Relaxed structures: Pnma BaH2(011) on P63/mmc WSe2(0001)

2 cells of BaH2(011) on 12 of WSe2(0001), with [100] along [11-20]; the film is strained by −2.2% and −3.1% in the plane and +1.5% along its normal. The learned potential PET-MAD placed the film on the substrate, for up to three pairs of terminations. DFT then relaxed up to 6 Å on each side of the interface, with the rest of the substrate held and the rest of the film rigid, and the same atoms of each slab alone.

The interface (40 Ba, 80 H, 96 Se and 48 W atoms), relaxed in r2SCAN+rVV10:
264
Lattice="-6.5986 0 0 0 -17.1438 0 0 0 56" pbc="T T F"
Se -4.942 -16.198 6.553
Se -1.643 -16.198 6.553
Se -6.592 -13.341 6.553
Se -3.293 -13.341 6.553
Se -4.942 -10.484 6.553
Se -1.643 -10.484 6.553
Se -6.592 -7.626 6.553
Se -3.293 -7.626 6.553
Se -4.942 -4.769 6.553
Se -1.643 -4.769 6.553
Se -6.592 -1.912 6.553
Se -3.293 -1.912 6.553
W -6.595 -15.246 8.217
W -3.296 -15.246 8.217
W -4.945 -12.388 8.217
W -1.646 -12.388 8.217
W -6.595 -9.531 8.217
W -3.296 -9.531 8.217
W -4.945 -6.674 8.217
W -1.646 -6.674 8.217
W -6.595 -3.816 8.217
W -3.296 -3.816 8.217
W -4.945 -0.959 8.217
W -1.646 -0.959 8.217
Se -4.945 -16.198 9.877
Se -1.646 -16.198 9.877
Se -6.595 -13.341 9.877
Se -3.296 -13.341 9.877
Se -4.945 -10.484 9.877
Se -1.646 -10.484 9.877
Se -6.595 -7.627 9.877
Se -3.296 -7.627 9.877
Se -4.945 -4.769 9.877
Se -1.646 -4.769 9.877
Se -6.595 -1.912 9.877
Se -3.296 -1.912 9.877
Se -3.299 -15.239 13.193
Se 0 -15.239 13.193
Se -4.949 -12.382 13.193
Se -1.65 -12.382 13.193
Se -3.299 -9.524 13.193
Se 0 -9.524 13.193
Se -4.949 -6.667 13.193
Se -1.65 -6.667 13.193
Se -3.299 -3.81 13.193
Se 0 -3.81 13.193
Se -4.949 -0.952 13.193
Se -1.65 -0.952 13.193
W -4.949 -16.191 14.859
W -1.65 -16.191 14.859
W -3.299 -13.334 14.859
W 0 -13.334 14.859
W -4.949 -10.477 14.859
W -1.65 -10.477 14.859
W -3.299 -7.619 14.859
W 0 -7.619 14.859
W -4.949 -4.762 14.859
W -1.65 -4.762 14.859
W -3.299 -1.905 14.859
W 0 -1.905 14.859
Se -3.299 -15.239 16.526
Se 0 -15.239 16.526
Se -4.949 -12.382 16.526
Se -1.65 -12.382 16.526
Se -3.299 -9.524 16.526
Se 0 -9.524 16.526
Se -4.949 -6.667 16.526
Se -1.65 -6.667 16.526
Se -3.299 -3.81 16.526
Se 0 -3.81 16.526
Se -4.949 -0.952 16.526
Se -1.65 -0.952 16.526
Se -4.949 -16.191 19.735
Se -1.65 -16.191 19.735
Se -3.299 -13.334 19.735
Se 0 -13.334 19.735
Se -4.949 -10.477 19.735
Se -1.65 -10.477 19.735
Se -3.299 -7.619 19.735
Se 0 -7.619 19.735
Se -4.949 -4.762 19.735
Se -1.65 -4.762 19.735
Se -3.299 -1.905 19.735
Se 0 -1.905 19.735
W -3.299 -15.239 21.401
W 0 -15.239 21.401
W -4.949 -12.382 21.401
W -1.65 -12.382 21.401
W -3.299 -9.524 21.401
W 0 -9.524 21.401
W -4.949 -6.667 21.401
W -1.65 -6.667 21.401
W -3.299 -3.81 21.401
W 0 -3.81 21.401
W -4.949 -0.952 21.401
W -1.65 -0.952 21.401
Se -4.949 -16.191 23.067
Se -1.65 -16.191 23.067
Se -3.299 -13.334 23.067
Se 0 -13.334 23.067
Se -4.949 -10.477 23.067
Se -1.65 -10.477 23.067
Se -3.299 -7.619 23.067
Se 0 -7.619 23.067
Se -4.949 -4.762 23.067
Se -1.65 -4.762 23.067
Se -3.299 -1.905 23.067
Se 0 -1.905 23.067
Se -3.322 -15.234 26.305
Se -0.023 -15.23 26.32
Se -4.966 -12.377 26.344
Se -1.665 -12.385 26.323
Se -3.307 -9.53 26.338
Se -0.003 -9.531 26.35
Se -4.946 -6.684 26.344
Se -1.655 -6.678 26.344
Se -3.298 -3.826 26.324
Se -0.014 -3.834 26.308
Se -4.959 -0.959 26.293
Se -1.676 -0.952 26.291
W -0.022 -1.909 27.941
W -4.963 -16.2 27.966
W -1.682 -16.201 27.968
W -3.307 -13.345 27.989
W -0.029 -13.33 28.001
W -4.946 -10.476 28.016
W -1.666 -10.495 27.999
W -3.292 -7.638 28.017
W -0.008 -7.621 28.008
W -4.955 -4.757 27.983
W -1.653 -4.769 28.006
W -3.31 -1.911 27.973
Se -3.325 -15.259 29.648
Se -0.03 -15.255 29.632
Se -0.001 -3.789 29.638
Se -4.976 -0.965 29.614
Se -1.662 -0.956 29.635
Se -4.959 -12.405 29.67
Se -1.672 -12.395 29.679
Se -3.29 -9.538 29.687
Se -0.019 -9.53 29.671
Se -4.945 -6.662 29.653
Se -1.649 -6.666 29.689
Se -3.308 -3.803 29.666
H -0.292 -13.048 32.222
H -4.474 -8.675 32.201
H -0.435 -4.501 32.349
H -4.309 -0.154 32.284
H -1.716 -10.495 32.614
H -2.962 -14.791 32.742
H -3.138 -6.19 32.68
H -1.696 -1.97 32.688
Ba -5.754 -2.234 32.847
Ba -5.509 -15.076 32.93
Ba -5.741 -10.784 32.881
Ba -5.659 -6.507 32.977
Ba -2.292 -12.66 33.946
Ba -2.442 -8.363 33.918
Ba -2.363 -16.977 33.969
H -4.854 -12.887 34.034
H -4.946 -4.318 34.045
Ba -2.389 -4.092 33.979
H -6.405 -0.072 33.998
H -6.489 -8.65 34.05
H -3.916 -10.368 35.027
H -3.922 -1.831 35.049
H -0.788 -14.693 35.065
H -0.892 -6.121 35.099
H -4.214 -15.459 35.504
H -0.491 -11.18 35.489
H -4.262 -6.876 35.486
H -0.531 -2.578 35.492
H -2.975 -12.901 36.432
H -1.78 -8.624 36.417
H -3.013 -4.333 36.468
H -1.749 -0.048 36.458
Ba -5.565 -13.181 36.572
Ba -5.78 -8.895 36.573
Ba -5.599 -4.595 36.579
Ba -5.762 -0.319 36.563
Ba -2.316 -15.013 37.667
Ba -2.433 -10.726 37.67
Ba -2.316 -6.441 37.667
Ba -2.433 -2.154 37.67
H -6.353 -15.307 37.81
H -4.995 -11.025 37.805
H -6.353 -6.735 37.81
H -4.995 -2.453 37.805
H -3.819 -17.031 38.747
H -3.819 -8.459 38.747
H -0.932 -12.744 38.751
H -0.932 -4.173 38.751
H -4.224 -13.592 39.233
H -0.525 -9.302 39.224
H -4.224 -5.02 39.233
H -0.525 -0.73 39.224
H -1.695 -15.314 40.168
H -3.056 -11.023 40.17
H -1.695 -6.742 40.168
H -3.056 -2.451 40.17
Ba -5.733 -15.608 40.309
Ba -5.617 -11.323 40.307
Ba -5.733 -7.036 40.309
Ba -5.617 -2.751 40.307
Ba -2.316 -13.148 41.372
Ba -2.433 -8.861 41.376
Ba -2.316 -4.576 41.372
Ba -2.433 -0.289 41.376
H -6.353 -13.442 41.516
H -4.995 -9.16 41.511
H -6.353 -4.87 41.516
H -4.995 -0.588 41.511
H -3.819 -15.166 42.453
H -0.932 -10.879 42.457
H -3.819 -6.594 42.453
H -0.932 -2.308 42.457
H -0.525 -16.009 42.93
H -4.224 -11.727 42.939
H -0.525 -7.437 42.93
H -4.224 -3.155 42.939
H -1.695 -13.449 43.874
H -3.056 -9.158 43.876
H -1.695 -4.877 43.874
H -3.056 -0.586 43.876
Ba -5.733 -13.743 44.015
Ba -5.617 -9.458 44.013
Ba -5.733 -5.171 44.015
Ba -5.617 -0.886 44.013
Ba -2.474 -15.565 45.095
Ba -2.274 -11.279 45.094
Ba -2.474 -6.993 45.095
Ba -2.274 -2.707 45.094
H -5.053 -15.86 45.212
H -6.295 -11.571 45.215
H -5.053 -7.288 45.212
H -6.295 -2.999 45.215
H -3.782 -13.285 46.138
H -0.971 -8.999 46.144
H -3.782 -4.713 46.138
H -0.971 -0.427 46.144
H -0.625 -14.075 46.619
H -4.125 -9.789 46.625
H -0.625 -5.503 46.619
H -4.125 -1.217 46.625
H -3.176 -15.831 47.636
H -1.568 -11.546 47.638
H -3.176 -7.259 47.636
H -1.568 -2.974 47.638
Ba -5.726 -16.093 47.713
Ba -5.618 -11.808 47.713
Ba -5.726 -7.521 47.713
Ba -5.618 -3.236 47.713
Ba -2.467 -13.673 48.795
Ba -2.276 -9.387 48.794
Ba -2.467 -5.101 48.795
Ba -2.276 -0.815 48.794
H -4.979 -13.975 48.915
H -6.364 -9.688 48.916
H -4.979 -5.403 48.915
H -6.364 -1.116 48.916
H -1.135 -15.731 49.522
H -3.622 -11.437 49.51
H -1.135 -7.16 49.522
H -3.622 -2.865 49.51

The strained slab of Pnma BaH2(011) alone (40 Ba and 80 H atoms), relaxed in r2SCAN+rVV10:
120
Lattice="-6.5986 0 0 0 -17.1438 0 0 0 30.72" pbc="T T F"
H -0.332 -13.028 6.701
H -4.427 -8.742 6.701
H -0.329 -4.457 6.703
H -4.43 -0.169 6.7
H -3.064 -14.783 7.248
H -1.694 -10.498 7.247
H -3.061 -6.213 7.25
H -1.696 -1.927 7.247
Ba -5.591 -15.08 7.429
Ba -5.766 -10.794 7.427
Ba -5.588 -6.509 7.43
Ba -5.767 -2.222 7.429
Ba -2.441 -16.959 8.484
Ba -2.32 -12.672 8.486
Ba -2.439 -8.388 8.485
Ba -2.318 -4.101 8.487
H -4.889 -12.908 8.566
H -6.469 -8.624 8.566
H -4.887 -4.337 8.568
H -6.471 -0.051 8.567
H -0.826 -14.681 9.594
H -3.935 -10.396 9.594
H -0.824 -6.111 9.595
H -3.935 -1.822 9.594
H -4.255 -15.454 10.034
H -0.507 -11.168 10.037
H -4.254 -6.884 10.036
H -0.506 -2.598 10.038
H -2.989 -12.898 10.978
H -1.772 -8.613 10.977
H -2.989 -4.326 10.979
H -1.773 -0.041 10.976
Ba -5.576 -13.172 11.105
Ba -5.784 -8.886 11.106
Ba -5.576 -4.601 11.106
Ba -5.784 -0.314 11.106
Ba -2.322 -15.005 12.197
Ba -2.439 -10.718 12.201
Ba -2.322 -6.433 12.197
Ba -2.439 -2.146 12.201
H -6.359 -15.299 12.34
H -5.001 -11.017 12.336
H -6.359 -6.727 12.34
H -5.001 -2.445 12.336
H -3.825 -17.023 13.278
H -0.937 -12.736 13.282
H -3.825 -8.451 13.278
H -0.937 -4.165 13.282
H -4.229 -13.584 13.764
H -0.531 -9.294 13.755
H -4.229 -5.012 13.764
H -0.531 -0.722 13.755
H -1.7 -15.306 14.699
H -3.062 -11.015 14.7
H -1.7 -6.734 14.699
H -3.062 -2.443 14.7
Ba -5.738 -15.6 14.84
Ba -5.622 -11.315 14.838
Ba -5.738 -7.028 14.84
Ba -5.622 -2.743 14.838
Ba -2.322 -13.14 15.903
Ba -2.439 -8.853 15.907
Ba -2.322 -4.568 15.903
Ba -2.439 -0.281 15.907
H -6.359 -13.434 16.046
H -5.001 -9.152 16.041
H -6.359 -4.862 16.046
H -5.001 -0.58 16.041
H -3.825 -15.158 16.984
H -0.937 -10.871 16.988
H -3.825 -6.586 16.984
H -0.937 -2.3 16.988
H -0.531 -16.001 17.461
H -4.229 -11.719 17.469
H -0.531 -7.429 17.461
H -4.229 -3.147 17.469
H -1.7 -13.441 18.405
H -3.062 -9.15 18.406
H -1.7 -4.869 18.405
H -3.062 -0.578 18.406
Ba -5.738 -13.735 18.546
Ba -5.622 -9.45 18.543
Ba -5.738 -5.163 18.546
Ba -5.622 -0.878 18.543
Ba -2.48 -15.557 19.626
Ba -2.28 -11.271 19.625
Ba -2.48 -6.985 19.626
Ba -2.28 -2.699 19.625
H -5.058 -15.852 19.743
H -6.3 -11.563 19.746
H -5.058 -7.28 19.743
H -6.3 -2.991 19.746
H -3.788 -13.277 20.669
H -0.976 -8.991 20.674
H -3.788 -4.705 20.669
H -0.976 -0.419 20.674
H -0.63 -14.067 21.149
H -0.63 -5.495 21.149
H -4.131 -9.781 21.155
H -4.131 -1.209 21.155
Ba -5.731 -16.085 22.244
H -3.182 -15.823 22.166
Ba -5.624 -11.8 22.244
H -1.574 -11.538 22.169
Ba -5.731 -7.513 22.244
H -3.182 -7.251 22.166
Ba -5.624 -3.228 22.244
H -1.574 -2.966 22.169
Ba -2.473 -13.665 23.326
Ba -2.282 -9.379 23.325
Ba -2.473 -5.093 23.326
Ba -2.282 -0.807 23.325
H -4.985 -13.967 23.446
H -6.369 -9.68 23.447
H -4.985 -5.395 23.446
H -6.369 -1.108 23.447
H -3.627 -11.429 24.04
H -3.627 -2.857 24.04
H -1.14 -15.723 24.053
H -1.14 -7.152 24.053
